Relaxed structures: amorphous SiO2/HfO2 with an oxide layer of 75% Nb and 25% Ra

Each slab has the added oxide between SiO2 below and HfO2 above. Learned potentials melted, quenched and relaxed it. DFT then relaxed only its middle, for up to 12 steps.

A slab (Hf24Nb6O113Ra2Si24), relaxed in r2SCAN:
169
Lattice="10.5 0 0 0 10.5 0 0 0 30" pbc="T T F"
O 7.074 5.351 5.338
O 8.519 3.264 5.409
O 4.987 6.878 5.498
O 9.658 9.838 5.53
O 0.181 1.954 5.677
O 0.359 4.674 5.69
O 10.15 7.222 5.701
O 5.812 2.971 5.776
O 3.707 4.437 5.813
O 2.232 6.563 5.768
O 7.643 7.976 5.779
Si 7.146 3.866 6.007
Si 6.57 6.749 5.988
Si 9.993 3.36 6.101
Si 3.713 6.039 6.161
Si 9.18 8.419 6.205
Si 0.029 0.477 6.329
Si 0.732 6.16 6.269
O 3.584 1.677 6.421
Si 4.358 3.107 6.51
O 1.559 10.446 6.537
Si 2.772 0.63 7.38
O 7.267 3.893 7.631
O 6.54 6.491 7.577
O 9.819 3.483 7.712
O 9.779 0.637 7.774
O 3.912 6.239 7.765
O 9.44 8.628 7.824
O 0.684 6.24 7.899
O 3.672 9.899 7.981
O 4.418 3.445 8.08
O 2.139 1.494 8.608
Si 8.556 4.02 8.586
Si 5.299 6.483 8.589
Si 9.726 9.904 8.85
O 8.817 5.601 8.909
Si 10.255 6.266 9.235
O 5.251 7.997 9.172
Si 4.121 9.149 9.341
Si 4.295 4.069 9.539
O 2.809 4.69 9.467
O 5.375 5.292 9.694
O 0.618 10.11 9.7
O 8.425 9.965 9.798
O 8.298 3.159 9.924
Si 1.3 1.083 9.964
O 2.832 8.379 9.967
O 10.138 7.622 10.14
O 0.451 5.283 10.327
O 0.06 2.036 10.354
O 4.675 10.217 10.435
O 4.316 3.072 10.842
Si 1.969 5.056 10.759
Si 9.165 2.413 11.079
O 2.411 1.224 11.151
Si 8.163 10.059 11.407
Si 2.769 7.884 11.509
O 2.699 6.254 11.575
O 8.407 1.136 11.726
O 1.897 3.735 11.655
Si 3.041 2.585 11.764
Si 10.305 7.931 11.757
O 6.699 9.545 11.857
Si 5.089 9.778 11.961
O 1.338 8.337 12.111
O 9.249 9.085 12.119
O 4.119 8.443 12.246
O 9.387 3.475 12.285
O 9.988 6.59 12.628
O 0.864 0.242 13.168
O 4.776 0.319 13.155
O 3.264 2.629 13.379
Nb 10.023 4.849 13.394
O 1.228 4.358 14.113
Si 2.254 3.172 14.545
O 9 4.908 14.77
Nb 0.984 10.403 14.842
O 2.986 9.666 14.93
O 6.263 9.634 15.014
Nb 4.594 0.018 15.124
O 1.46 1.896 15.193
O 9.65 10.345 15.251
O 6.378 3.558 15.542
O 0.69 8.418 15.582
O 2.997 3.688 15.884
O 5.706 7.116 16.054
O 4.222 1.55 16.173
O 8.339 7.576 16.314
Ra 3.049 7.168 16.389
Nb 5.032 3.378 16.623
Nb 6.516 8.557 16.623
Nb 9.62 8.892 16.558
O 4.769 9.603 16.997
O 1.168 0.265 17.146
O 4.604 5.088 17.191
O 8.066 9.985 17.18
Hf 2.008 2.12 17.266
Ra 8.259 4.66 17.426
O 0.548 3.319 17.812
O 5.833 3.132 18.374
O 10.098 8.733 18.427
O 6.404 8.592 18.672
O 2.914 0.893 18.842
O 2.982 3.412 18.76
O 10.22 5.928 18.821
O 2.872 8.794 18.856
O 2.868 6.027 18.973
O 6.391 0.636 19.073
O 9.873 0.707 19.127
O 6.364 5.861 19.052
Hf 4.658 9.908 19.144
Hf 1.261 4.72 19.213
Hf 4.672 4.824 19.248
Hf 1.186 10.022 19.171
Hf 8.139 10.068 19.201
O 8.21 3.136 20.006
Hf 6.452 2.174 20.373
Hf 6.521 7.236 20.429
Hf 9.902 7.16 20.409
O 8.277 8.484 20.399
Hf 2.988 2.126 20.501
Hf 9.82 2.107 20.53
Hf 2.884 7.433 20.48
O 1.052 3.244 20.563
O 1.046 8.473 20.561
O 4.72 8.499 20.567
O 4.732 3.303 20.692
O 1.289 0.714 20.887
O 4.551 0.727 20.854
O 4.596 6.031 20.938
O 8.115 0.778 20.973
O 1.19 5.948 20.952
O 8.22 6.064 20.982
O 2.912 1.903 22.579
O 6.417 1.9 22.579
O 9.915 1.903 22.582
O 2.911 7.154 22.581
O 6.416 7.15 22.576
O 9.917 7.151 22.576
O 2.915 4.624 22.776
O 6.415 4.622 22.769
O 9.916 4.623 22.778
O 2.914 9.875 22.778
O 6.416 9.872 22.772
O 9.914 9.874 22.773
Hf 1.163 0.489 23.065
Hf 4.666 0.487 23.061
Hf 8.165 0.489 23.063
Hf 1.166 5.739 23.065
Hf 4.665 5.738 23.06
Hf 8.166 5.737 23.059
Hf 2.915 3.151 24.165
Hf 6.415 3.152 24.162
Hf 9.914 3.151 24.169
Hf 2.914 8.402 24.166
Hf 6.415 8.4 24.162
Hf 9.914 8.401 24.162
O 1.165 1.857 24.54
O 4.664 1.855 24.534
O 8.165 1.857 24.538
O 1.163 7.106 24.539
O 4.667 7.104 24.535
O 8.166 7.106 24.532
O 1.165 4.3 24.592
O 4.666 4.297 24.587
O 8.161 4.299 24.589
O 1.162 9.549 24.59
O 4.666 9.546 24.589
O 8.164 9.548 24.59

A slab (Hf24Nb6O113Ra2Si24), relaxed in r2SCAN:
169
Lattice="10.5 0 0 0 10.5 0 0 0 30" pbc="T T F"
O 1.726 0.815 5.419
O 8.563 4.352 5.473
O 9.904 9.843 5.54
O 4.494 1.259 5.618
O 8.873 7.211 5.552
O 7.326 1.817 5.743
O 9.898 2.016 5.777
O 2.766 3.223 5.8
O 5.592 3.574 6.024
Si 0.227 0.651 6.081
Si 2.967 1.622 6.111
Si 8.208 5.837 6.129
O 6.58 5.995 6.082
Si 8.563 2.838 6.159
Si 5.797 2.002 6.286
O 1.761 5.754 6.305
Si 9.53 8.482 6.368
Si 2.728 4.519 6.754
Si 5.654 4.928 6.89
O 0.451 7.987 6.922
O 4.114 5.325 7.015
Si 1.43 6.865 7.456
O 8.553 8.902 7.581
O 0.432 0.506 7.697
O 2.876 1.287 7.706
O 8.64 5.703 7.7
O 8.455 3.114 7.772
O 5.712 1.647 7.857
O 2.737 7.598 8.086
O 2.188 3.916 8.169
O 6.353 4.644 8.336
Si 7.969 4.474 8.546
Si 1.719 0.686 8.681
O 0.811 6.047 8.708
O 6.681 10.021 8.999
Si 8.082 9.222 9.079
Si 6.213 1.059 9.319
O 2.158 9.81 9.34
Si 1.659 4.85 9.361
Si 2.796 8.366 9.531
O 7.649 7.751 9.741
O 1.264 1.659 9.902
O 9.35 9.704 9.997
O 8.227 4.401 10.09
O 2.984 5.409 10.107
O 4.303 8.508 10.132
O 7.464 1.606 10.253
O 4.985 1.349 10.357
O 0.607 4.282 10.437
O 2.005 7.63 10.774
O 3.169 3.029 11.062
Si 1.863 2.092 11.34
O 5.753 3.787 11.305
Si 7.499 7.485 11.332
Si 4.674 2.559 11.436
Si 7.297 4.35 11.416
Si 2.726 6.305 11.426
Si 9.572 9.616 11.64
Si 4.679 8.199 11.692
O 7.308 5.935 11.816
Si 7.907 1.583 11.855
O 6.236 8.3 11.888
O 9.24 0.67 12.026
O 8.702 8.292 12.039
O 2.357 0.781 12.098
Si 0.62 4.45 12.053
O 4.111 6.738 12.108
O 8.053 3.177 12.268
O 0.931 2.899 12.448
O 1.807 5.492 12.47
O 0.375 9.299 12.562
O 9.81 5.083 12.702
O 4.037 9.237 12.748
O 6.911 0.991 12.951
O 4.55 2.016 12.982
Nb 3.492 0.293 13.55
Nb 9.269 5.836 14.391
O 9.483 7.652 14.511
Nb 0.51 9.013 14.492
O 2.02 10.362 14.583
Hf 6.297 1.901 14.666
O 7.54 5.4 14.667
O 4.682 0.528 15.021
O 7.896 2.867 15.355
O 1.52 7.631 15.358
O 5.675 7.738 15.423
O 5.28 3.478 15.533
O 0.052 5.194 15.548
O 9.971 10.035 15.488
Ra 0.283 2.104 16.097
O 3.498 5.749 16.179
Hf 6.966 4.343 16.4
O 6.559 0.939 16.456
O 3.145 1.91 16.59
Nb 4.507 7.428 16.682
Nb 1.5 6.206 16.776
O 3.809 9.294 16.92
Nb 4.561 0.688 17.1
Hf 3.795 3.788 17.139
O 7.983 5.917 17.176
Ra 8.08 8.63 17.262
O 1.704 4.402 17.474
O 0.291 7 17.901
O 5.424 4.727 17.962
O 2.718 7.258 17.975
O 5.18 2.294 18.078
O 7.758 3.433 18.129
O 5.647 7.405 18.149
O 0.91 10.273 18.094
O 6.006 10.319 18.428
Hf 7.193 1.544 18.525
O 0.027 2.326 18.643
Hf 2.447 9.151 18.681
O 3.561 0.363 18.893
O 8.69 0.389 19.094
Hf 8.185 5.354 19.052
O 3.248 3.44 19.165
O 9.977 4.859 19.509
Hf 1.228 3.646 19.635
O 8.754 7.197 19.622
Hf 0.092 0.594 19.674
Hf 5.067 3.856 19.938
Hf 0.16 6.907 20.04
Hf 5.172 7.11 20.13
O 3.853 8.652 20.142
Hf 5.094 10.301 20.186
O 1.099 8.796 20.274
O 6.28 1.824 20.364
O 6.679 5.318 20.43
O 4.151 5.497 20.398
O 1.449 1.844 20.591
O 1.526 5.485 20.558
O 6.404 8.812 20.582
O 0.128 0.11 22.164
O 5.377 0.111 22.17
O 0.13 3.61 22.163
O 5.38 3.61 22.169
O 0.128 7.111 22.165
O 5.378 7.113 22.17
O 2.656 0.111 22.364
O 7.905 0.112 22.367
O 2.659 3.611 22.363
O 7.907 3.612 22.367
O 2.657 7.111 22.363
O 7.905 7.114 22.367
Hf 1.545 1.861 22.647
Hf 1.546 5.359 22.648
Hf 1.544 8.861 22.648
Hf 6.794 1.862 22.655
Hf 6.796 5.362 22.653
Hf 6.792 8.862 22.657
Hf 4.128 0.11 23.754
Hf 9.381 0.111 23.751
Hf 4.131 3.61 23.753
Hf 9.383 3.611 23.751
Hf 4.128 7.11 23.754
Hf 9.381 7.111 23.751
O 0.176 1.862 24.119
O 5.425 1.86 24.127
O 0.177 5.359 24.119
O 5.425 5.36 24.124
O 0.176 8.861 24.122
O 5.424 8.861 24.129
O 2.983 1.862 24.177
O 8.236 1.862 24.18
O 2.985 5.361 24.178
O 8.237 5.364 24.179
O 2.983 8.861 24.176
O 8.236 8.863 24.18

A slab (Hf24Nb6O113Ra2Si24), relaxed in r2SCAN:
169
Lattice="10.5 0 0 0 10.5 0 0 0 30" pbc="T T F"
O 9.453 1.031 5.37
O 2.692 1.472 5.382
O 0.976 9.902 5.362
O 3.265 4.152 5.605
O 4.354 6.725 5.628
O 9.105 8.671 5.569
O 3.424 9.337 5.555
O 8.498 3.562 5.751
Si 9.963 10.041 5.881
O 0.69 3.065 6
O 5.934 4.643 6.04
Si 2.359 10.477 5.977
Si 2.338 2.895 6.133
O 8.193 6.123 6.095
Si 9.647 2.476 6.165
Si 4.397 5.188 6.243
Si 4.208 8.184 6.375
Si 7.524 4.675 6.48
Si 8.807 7.499 6.702
O 5.645 8.907 6.654
O 9.979 10.101 7.504
O 2.252 0.192 7.609
O 10.143 7.243 7.565
O 9.347 2.107 7.728
O 2.799 2.696 7.689
O 3.351 7.867 7.728
O 3.961 5.355 7.811
O 7.769 8.031 7.809
Si 6.704 9.219 7.839
O 7.481 0.161 7.855
O 7.533 4.379 8.066
Si 9.003 0.622 8.285
Si 2.952 1.328 8.554
Si 3.072 6.487 8.564
O 1.5 6.109 8.697
O 4.458 0.77 8.817
Si 0.424 7.383 8.949
O 5.96 9.16 9.257
O 0.992 8.858 9.396
Si 7.51 4.157 9.638
O 9.658 0.447 9.757
O 1.895 0.963 9.836
O 6.987 2.665 9.947
O 3.701 6.743 10.04
Si 5.07 10.256 10.035
O 9.822 7.041 10.059
Si 0.68 10.335 10.11
O 8.998 4.457 10.201
O 6.513 5.155 10.449
O 4.097 9.263 10.898
Si 9.532 5.773 10.988
O 5.966 0.605 11.081
Si 4.185 7.666 11.271
Si 6.404 2.143 11.381
O 0.444 5.409 11.631
O 0.41 10.041 11.695
O 5.052 2.933 11.801
O 5.699 7.199 11.766
Si 6.735 5.937 11.851
O 2.408 3.566 12.034
O 8.327 6.313 11.953
O 7.677 2.317 12.395
O 3.19 7.368 12.534
Si 1.089 4.318 12.649
Si 3.799 3.176 12.84
O 10.365 3.224 12.8
O 6.549 5.026 13.185
Nb 9.715 9.851 13.2
O 7.998 8.973 13.306
Si 8.976 2.609 13.375
O 4.131 4.666 13.601
O 9.362 1.114 13.92
O 1.554 5.237 13.902
O 3.661 2.106 13.963
Nb 3.488 6.306 14.097
O 0.185 8.931 14.28
O 8.479 3.758 14.428
O 5.076 7.192 14.541
Si 7.194 4.765 14.671
Hf 6.949 8.17 14.801
O 7.679 6.25 15.17
O 6.338 3.986 15.834
O 6.178 9.661 15.843
O 2.808 6.229 15.909
O 0.687 3.125 15.989
Ra 10.373 6.157 15.992
O 8.611 8.759 16.003
Ra 3.425 3.06 16.309
O 0.181 0.515 16.662
O 1.755 8.459 16.723
O 3.442 0.131 16.777
O 8.39 1.505 17.095
Nb 8.897 10.117 17.193
O 8.875 3.981 17.419
Nb 1.752 10.158 17.398
Nb 10.378 2.672 17.491
O 4.39 8.201 17.494
Hf 5.258 10.027 17.512
Hf 7.119 3.211 17.586
Nb 3 6.985 17.673
O 5.42 1.66 18.095
O 3.915 5.357 18.082
O 1.901 1.623 18.254
O 10.148 9.295 18.384
O 7.397 9.691 18.371
O 0.682 4.123 18.467
O 1.396 6.565 18.566
O 6.446 4.903 18.825
O 2.134 9.312 19.222
O 10.278 1.877 19.475
O 7.358 2.346 19.502
O 9.147 6.405 19.563
O 5.207 9.375 19.578
O 3.718 3.385 19.949
Hf 4.599 5.234 19.908
Hf 0.377 5.453 19.965
Hf 5.3 2.021 20.129
Hf 1.961 2.115 20.195
O 3.771 7.096 20.185
Hf 0.177 9.224 20.304
Hf 7.692 5.434 20.415
Hf 7.117 9.242 20.359
O 3.68 0.791 20.477
Hf 3.535 9.114 20.603
O 8.922 10.218 20.604
Hf 8.81 2.008 20.723
O 9.077 4.04 20.785
O 6.66 7.272 20.89
O 1.114 0.33 21.043
O 1.215 3.854 21.011
O 5.997 3.966 21.036
O 0.759 7.429 20.995
O 6.393 0.487 21.065
O 2.425 2.113 22.611
O 7.676 2.112 22.612
O 2.425 5.607 22.609
O 7.674 5.609 22.613
O 2.423 9.112 22.606
O 7.672 9.11 22.611
O 5.147 2.108 22.8
O 10.397 2.115 22.807
O 5.146 5.605 22.805
O 10.395 5.611 22.805
O 5.145 9.106 22.803
O 10.395 9.112 22.807
Hf 1.011 0.363 23.093
Hf 6.262 0.358 23.093
Hf 1.014 3.863 23.095
Hf 6.264 3.857 23.093
Hf 1.009 7.361 23.09
Hf 6.26 7.357 23.094
Hf 3.679 2.107 24.194
Hf 8.928 2.112 24.198
Hf 3.676 5.604 24.194
Hf 8.927 5.609 24.197
Hf 3.674 9.106 24.192
Hf 8.924 9.11 24.197
O 2.381 0.358 24.566
O 4.823 0.357 24.616
O 7.63 0.36 24.569
O 10.072 0.362 24.618
O 2.384 3.861 24.57
O 4.826 3.853 24.619
O 7.633 3.86 24.57
O 10.076 3.863 24.623
O 2.379 7.362 24.562
O 4.821 7.355 24.618
O 7.629 7.363 24.569
O 10.072 7.359 24.619

A slab (Hf24Nb6O113Ra2Si24), relaxed in r2SCAN:
169
Lattice="10.5 0 0 0 10.5 0 0 0 30" pbc="T T F"
O 9.097 1.572 5.297
O 8.231 4.339 5.386
O 7.171 6.848 5.387
O 8.261 9.441 5.443
O 0.413 10.182 5.686
Si 9.341 0.075 5.948
O 3.192 10.084 6.038
Si 8.939 3.014 6.089
O 5.529 4.785 6.058
Si 7.1 5.345 6.068
Si 7.196 8.347 6.075
O 5.653 8.899 6.093
O 5.599 0.946 6.272
O 2.897 3.779 6.51
O 10.487 3.394 6.6
Si 4.717 10.113 6.658
Si 1.708 10.411 6.67
O 1.726 1.472 7.109
O 7.702 2.66 7.113
Si 4.393 4.19 7.116
Si 1.526 3.075 7.174
Si 6.295 1.896 7.41
O 9.164 0.213 7.566
O 7.541 5.536 7.627
O 7.702 8.119 7.605
O 5.116 2.912 7.812
O 1.435 9.415 7.926
O 4.138 5.215 8.349
O 4.487 10.1 8.267
O 6.744 0.899 8.601
Si 7.386 6.855 8.571
O 1.603 3.578 8.707
Si 8.28 0.438 8.886
O 5.848 6.997 9.07
Si 1.37 9.917 9.481
O 1.01 1.011 9.649
Si 4.778 5.944 9.641
Si 4.078 0.078 9.746
O 3.496 1.617 9.656
Si 2 2.32 9.793
O 7.909 9.618 9.771
O 8.799 1.589 9.922
O 8.24 6.712 9.96
O 0.28 8.986 10.187
O 2.803 9.684 10.207
O 3.589 6.669 10.433
O 5.639 5.015 10.65
O 5.307 10.21 10.718
Si 6.828 9.731 11.005
O 1.86 3.011 11.234
Si 8.137 1.825 11.401
O 7.058 3.005 11.442
Si 8.076 7.146 11.537
O 6.876 8.26 11.676
Si 0.368 8.433 11.71
O 4.393 3.092 11.824
Si 5.774 3.908 11.825
O 7.457 0.426 11.909
Si 2.977 6.697 11.935
O 1.501 7.329 11.862
O 9.434 7.828 12.072
Si 2.92 3.546 12.345
O 9.343 2.011 12.462
O 2.849 5.168 12.46
O 7.856 5.946 12.604
O 0.588 9.751 12.642
O 3.92 7.604 12.878
O 5.901 4.538 13.328
Nb 9.972 0.524 13.504
O 2.647 2.868 13.758
Si 6.932 5.645 13.947
O 8.73 10.15 14.344
O 6.306 7.053 14.401
O 4.845 1.795 14.487
Nb 4.684 8.391 14.456
O 5.977 9.813 14.534
O 0.375 1.335 14.869
O 1.199 7.174 14.923
O 0.593 3.994 15.121
O 3.116 9.446 15.052
O 7.707 5.038 15.273
Nb 3.553 2.922 15.504
Nb 5.991 0.941 15.68
O 3.236 4.716 15.702
Si 0.636 2.569 15.867
Nb 1.286 5.684 15.915
O 4.208 7.43 15.888
Ra 8.68 7.972 15.921
O 7.489 2.091 16.059
O 2.102 2.217 16.481
Nb 2.344 8.518 16.572
O 4.922 2.548 16.824
Hf 8.249 3.798 16.832
O 10.108 5.81 16.871
O 0.669 9.24 16.915
O 10.017 2.661 17.021
O 5.308 10.401 16.99
O 2.208 6.577 17.261
Ra 4.909 5.98 17.917
O 3.374 8.867 18.078
O 6.777 3.977 18.255
O 9.035 7.869 18.574
O 9.104 4.276 18.715
O 6.3 8.119 18.706
O 9.224 0.835 18.815
O 1.166 0.816 18.863
O 6.57 0.827 18.902
Hf 5.366 2.516 18.898
O 1.116 4.373 18.85
Hf 10.331 6.132 19.029
Hf 5.16 9.76 19.046
O 0.992 7.833 19.056
Hf 10.363 9.587 19.056
Hf 10.43 2.543 19.174
O 4.02 1.086 19.252
O 3.97 3.782 19.395
O 3.517 6.271 20.096
Hf 7.63 7.827 20.222
Hf 7.725 4.394 20.332
Hf 2.439 4.542 20.35
Hf 2.441 0.699 20.365
Hf 7.895 0.792 20.375
O 8.923 6.114 20.441
Hf 2.464 7.865 20.389
O 3.687 9.467 20.538
O 8.92 9.498 20.524
O 9.012 2.621 20.623
O 6.378 2.724 20.732
O 6.468 6.02 20.718
O 1.402 2.585 20.756
O 1.071 6.094 20.841
O 1.096 9.648 20.803
O 6.396 9.628 20.808
O 2.301 0.855 22.453
O 7.553 0.863 22.46
O 2.303 4.359 22.454
O 7.553 4.353 22.459
O 2.303 7.857 22.458
O 7.552 7.857 22.459
O 5.025 0.858 22.649
O 10.274 0.857 22.648
O 5.025 4.356 22.652
O 10.275 4.358 22.651
O 5.026 7.856 22.653
O 10.274 7.858 22.652
Hf 0.89 2.608 22.935
Hf 6.143 2.607 22.945
Hf 0.891 6.108 22.94
Hf 6.14 6.106 22.942
Hf 0.89 9.607 22.939
Hf 6.14 9.609 22.94
Hf 3.553 0.856 24.038
Hf 8.806 0.857 24.043
Hf 3.553 4.355 24.041
Hf 8.806 4.356 24.044
Hf 3.554 7.856 24.042
Hf 8.805 7.857 24.043
O 2.26 2.608 24.408
O 7.511 2.61 24.422
O 2.26 6.107 24.415
O 7.511 6.108 24.415
O 2.26 9.611 24.413
O 7.51 9.611 24.413
O 4.701 2.605 24.467
O 9.954 2.606 24.464
O 4.701 6.106 24.467
O 9.952 6.107 24.466
O 4.7 9.607 24.464
O 9.952 9.607 24.466

A slab (Hf24Nb6O113Ra2Si24), relaxed in r2SCAN:
169
Lattice="10.5 0 0 0 10.5 0 0 0 30" pbc="T T F"
O 8.393 4.509 5.199
O 8.244 7.063 5.189
O 7.973 9.884 5.273
O 0.347 5.81 5.41
O 7.394 2.097 5.541
O 5.726 4.216 5.674
O 3.001 4.612 5.703
Si 9.213 5.822 5.725
O 9.852 1.128 5.877
Si 8.248 0.815 6.049
Si 7.237 3.66 5.977
Si 8.273 8.459 6.03
O 0.649 3.451 6.12
Si 1.443 4.853 6.213
O 4.195 2.248 6.31
Si 4.308 3.884 6.397
O 9.821 8.393 6.467
Si 0.405 1.994 6.757
O 1.873 1.411 7.008
O 1.326 9.439 7.277
Si 3.43 1.327 7.397
O 9.158 5.789 7.352
O 7.431 8.527 7.445
O 3.8 10.243 7.502
O 7.784 0.582 7.603
O 7.485 3.846 7.59
O 1.698 5.361 7.744
Si 0.031 8.687 7.869
O 4.382 4.26 8.001
O 3.086 7.684 8.064
Si 2.68 9.255 8.125
O 10.147 2.132 8.152
Si 8.338 4.94 8.448
Si 7.905 9.722 8.484
Si 1.965 6.646 8.683
O 0.535 7.417 8.74
O 9.495 9.501 8.814
O 3.798 1.893 8.869
Si 4.69 3.188 9.178
O 6.259 2.737 9.383
O 9.538 4.294 9.367
O 7.38 5.774 9.449
Si 10.105 2.8 9.614
O 2.318 9.605 9.649
O 7.171 9.988 9.908
O 2.309 6.219 10.204
O 1.071 2.48 10.282
O 9.071 2.204 10.708
O 4.547 3.551 10.766
Si 6.107 2.982 11
Si 7.071 5.834 11.056
O 5.826 6.885 11.245
O 4.378 9.121 11.196
Si 2.804 9.474 11.177
Si 7.16 0.075 11.436
O 6.352 1.5 11.645
O 6.852 4.289 11.583
Si 1.611 1.843 11.688
Si 1.857 6.631 11.723
O 2.386 0.423 11.755
O 8.277 6.396 11.92
O 0.303 6.523 12.034
O 2.17 8.213 11.958
Si 5.397 8.213 12.076
O 8.595 0.259 12.172
Si 9.229 1.751 12.274
O 2.598 2.921 12.306
O 6.563 9.366 12.343
O 0.312 1.669 12.675
O 2.603 5.595 12.732
O 8.481 2.715 13.293
Si 2.847 4.119 13.332
Nb 9.457 6.792 13.394
O 5.079 7.904 13.619
O 4.359 4.057 13.901
O 8.079 7.861 14.108
O 9.544 5.258 14.37
O 0.142 8.01 14.511
O 1.824 3.687 14.57
Hf 6.471 8.853 14.736
Hf 8.336 3.653 15.039
O 6.792 5.064 15.136
O 5.701 0.097 15.211
O 8.514 10.144 15.542
Nb 1.261 2.165 15.599
Nb 4.967 4.663 15.628
O 0.895 0.178 15.726
O 9.835 2.32 15.727
O 3.099 1.176 15.835
O 3.629 5.909 15.917
Nb 9.965 9.044 15.955
O 7.162 2.355 16.07
O 6.291 7.736 16.378
O 3.641 8.771 16.411
Hf 5.346 1.333 16.638
O 4.593 3.204 16.647
O 9.023 7.509 16.696
O 8.681 4.725 16.874
Nb 2.575 10.169 16.92
Nb 7.593 6.222 17.053
Hf 8.576 1.147 17.182
O 1.436 2.942 17.198
Ra 0.86 5.804 17.189
O 1.173 8.674 17.183
O 5.729 5.522 17.443
Hf 4.429 7.133 17.416
O 9.634 10.052 17.802
O 4.185 0.307 18.117
O 6.773 0.821 18.063
O 1.685 0.521 18.558
O 9.36 2.277 18.626
O 3.116 6.368 18.826
O 7.735 6.271 18.905
O 4.852 8.351 18.903
Hf 0.51 9.195 19.137
Hf 0.792 2.554 19.192
O 10.222 7.381 19.252
Hf 5.764 10.111 19.533
O 0.951 4.435 19.566
O 2.965 2.8 19.672
O 7.402 9.115 19.731
Ra 7.293 3.719 19.968
Hf 8.461 7.617 20.263
O 2.276 9.229 20.277
Hf 3.053 0.909 20.382
O 5.05 1.389 20.465
Hf 2.884 4.727 20.469
Hf 3.656 7.675 20.512
O 9.759 9.529 20.595
O 4.646 5.777 20.804
O 1.117 1.671 20.97
O 4.933 9.208 21.166
O 1.909 6.229 21.345
O 7.207 6.656 21.784
O 9.484 7.486 22.083
O 8.925 3.51 22.242
O 3.764 3.949 22.406
O 6.395 0.568 22.515
O 9.102 0.672 22.544
O 6.292 4.015 22.525
O 3.831 7.419 22.53
Hf 10.189 9.479 22.48
O 3.781 0.57 22.566
O 1.01 4.042 22.749
Hf 0.34 6.038 22.732
Hf 5.271 2.296 22.902
Hf 5.377 5.83 22.932
Hf 10.439 2.24 23.009
O 1.082 0.383 23.073
Hf 5.178 9.509 23.244
O 1.103 7.987 23.279
Hf 7.953 7.251 23.603
O 5.977 7.778 23.733
Hf 7.864 3.943 23.927
O 9.256 5.675 23.939
O 8.692 9.15 24.042
Hf 7.732 0.629 24.08
Hf 2.558 4.045 24.051
Hf 2.657 0.766 24.212
Hf 2.798 7.392 24.188
O 3.904 2.366 24.442
O 6.625 2.382 24.41
O 6.826 5.617 24.429
O 3.983 5.657 24.451
O 1.528 5.801 24.493
O 9.101 2.299 24.561
O 1.427 2.375 24.614
O 3.359 9.347 24.637
O 6.115 10.186 24.82
